Relaxed structures: R-3m Bi3Se4(0001) on P4/nmm BaHBr(001)

6 cells of Bi3Se4(0001) on 5 of BaHBr(001), with [1-210] along [100]; the film is strained by +4.4% and +0.5% in the plane and −3.9% along its normal. The learned potential PET-MAD placed the film on the substrate, for up to three pairs of terminations. DFT then relaxed up to 6 Å on each side of the interface, with the rest of the substrate held and the rest of the film rigid, and the same atoms of each slab alone.

The interface (30 Ba, 18 Bi, 30 Br, 30 H and 24 Se atoms), relaxed in r2SCAN+rVV10:
132
Lattice="4.5178 0 0 0 22.5888 0 0 0 46.08" pbc="T T F"
Br 2.258 0.002 6.935
Br 2.258 4.52 6.935
Br 2.258 9.038 6.935
Br 2.258 13.556 6.935
Br 2.258 18.073 6.935
Ba 0 2.261 8.108
Ba 0 6.778 8.108
Ba 0 11.296 8.108
Ba 0 15.814 8.108
Ba 0 20.332 8.108
H 0 0 9.519
H 2.254 2.257 9.52
H 0 4.518 9.519
H 2.254 6.775 9.52
H 0 9.035 9.519
H 2.254 11.293 9.52
H 0 13.553 9.519
H 2.254 15.811 9.52
H 0 18.071 9.519
H 2.254 20.328 9.52
Ba 2.254 0.003 10.937
Ba 2.254 4.521 10.937
Ba 2.254 9.038 10.937
Ba 2.254 13.556 10.937
Ba 2.254 18.074 10.937
Br 0 2.259 12.023
Br 0 6.777 12.023
Br 0 11.294 12.023
Br 0 15.812 12.023
Br 0 20.33 12.023
Br 2.259 0 14.313
Br 2.259 4.518 14.313
Br 2.259 9.036 14.313
Br 2.259 13.553 14.313
Br 2.259 18.071 14.313
Ba 0 2.259 15.41
Ba 0 6.777 15.41
Ba 0 11.294 15.41
Ba 0 15.812 15.41
Ba 0 20.33 15.41
H 0 0 16.837
H 2.259 2.259 16.837
H 0 4.518 16.837
H 2.259 6.777 16.837
H 0 9.036 16.837
H 2.259 11.294 16.837
H 0 13.553 16.837
H 2.259 15.812 16.837
H 0 18.071 16.837
H 2.259 20.33 16.837
Ba 2.259 0 18.265
Ba 2.259 4.518 18.265
Ba 2.259 9.036 18.265
Ba 2.259 13.553 18.265
Ba 2.259 18.071 18.265
Br 0 2.259 19.362
Br 0 6.777 19.362
Br 0 11.294 19.362
Br 0 15.812 19.362
Br 0 20.33 19.362
Br 2.259 0 21.652
Br 2.259 4.518 21.652
Br 2.259 9.036 21.652
Br 2.259 13.553 21.652
Br 2.259 18.071 21.652
Ba 0.008 2.277 22.743
Ba 4.517 6.778 22.74
Ba 4.511 11.277 22.742
Ba 0.013 15.798 22.746
Ba 4.504 20.341 22.747
H 4.513 0.031 24.14
H 2.277 2.279 24.141
H 0.008 4.537 24.143
H 2.256 6.778 24.144
H 4.509 9.019 24.14
H 2.244 11.275 24.139
H 0.006 13.521 24.137
H 2.286 15.798 24.129
H 4.517 18.069 24.131
H 2.23 20.342 24.13
Ba 2.253 0.034 25.547
Ba 2.265 13.517 25.549
Ba 2.258 18.067 25.522
Ba 2.267 4.543 25.574
Ba 2.25 9.017 25.574
Br 0.083 15.774 26.547
Br 4.431 20.357 26.549
Br 0.062 2.317 26.624
Br 4.468 11.239 26.617
Br 4.509 6.783 26.659
Se 1.284 4.891 29.502
Se 3.233 8.779 29.491
Se 3.224 1.069 29.599
Se 1.252 12.606 29.571
Se 3.267 16.308 29.679
Se 1.254 19.955 29.693
Bi 1.211 7.375 30.824
Bi 3.322 3.57 30.872
Bi 3.306 11.201 30.879
Bi 1.167 14.981 30.995
Bi 1.147 22.417 30.988
Bi 3.365 18.712 31.053
Se 1.228 2.528 32.799
Se 3.273 6.295 32.754
Se 1.217 10.055 32.771
Se 3.308 13.805 32.836
Se 1.201 17.57 32.882
Se 3.292 21.348 32.864
Bi 3.383 1.236 34.387
Bi 1.124 5.001 34.387
Bi 3.383 8.766 34.387
Bi 1.124 12.53 34.387
Bi 3.383 16.295 34.387
Bi 1.124 20.06 34.387
Se 1.124 0.019 35.955
Se 3.383 3.783 35.955
Se 1.124 7.548 35.955
Se 3.383 11.313 35.955
Se 1.124 15.078 35.955
Se 3.383 18.843 35.955
Bi 1.128 2.578 37.879
Bi 3.387 6.343 37.879
Bi 1.128 10.108 37.879
Bi 3.387 13.872 37.879
Bi 1.128 17.637 37.879
Bi 3.387 21.402 37.879
Se 3.387 1.337 39.2
Se 1.128 5.102 39.2
Se 3.387 8.867 39.2
Se 1.128 12.631 39.2
Se 3.387 16.396 39.2
Se 1.128 20.161 39.2

The strained slab of R-3m Bi3Se4(0001) alone (18 Bi and 24 Se atoms), relaxed in r2SCAN+rVV10:
42
Lattice="4.5178 0 0 0 22.5888 0 0 0 23.04" pbc="T T F"
Se 3.384 1.21 6.743
Se 1.125 4.974 6.743
Se 3.384 8.739 6.743
Se 1.125 12.504 6.743
Se 3.384 16.269 6.743
Se 1.125 20.034 6.743
Bi 3.384 3.68 8.061
Bi 1.125 7.445 8.061
Bi 3.384 11.21 8.061
Bi 1.125 14.974 8.061
Bi 3.384 18.739 8.061
Bi 1.125 22.504 8.061
Se 1.125 2.523 9.965
Se 3.384 6.288 9.965
Se 1.125 10.053 9.965
Se 3.384 13.818 9.965
Se 1.125 17.582 9.965
Se 3.384 21.347 9.965
Bi 3.385 1.254 11.519
Bi 1.126 5.019 11.519
Bi 3.385 8.783 11.519
Bi 1.126 12.548 11.519
Bi 3.385 16.313 11.519
Bi 1.126 20.078 11.519
Se 1.125 0.036 13.087
Se 3.384 3.801 13.087
Se 1.125 7.566 13.087
Se 3.384 11.331 13.087
Se 1.125 15.096 13.087
Se 3.384 18.86 13.087
Bi 1.129 2.596 15.011
Bi 3.388 6.361 15.011
Bi 1.129 10.125 15.011
Bi 3.388 13.89 15.011
Bi 1.129 17.655 15.011
Bi 3.388 21.42 15.011
Se 3.388 1.355 16.332
Se 1.129 5.12 16.332
Se 3.388 8.884 16.332
Se 1.129 12.649 16.332
Se 3.388 16.414 16.332
Se 1.129 20.179 16.332
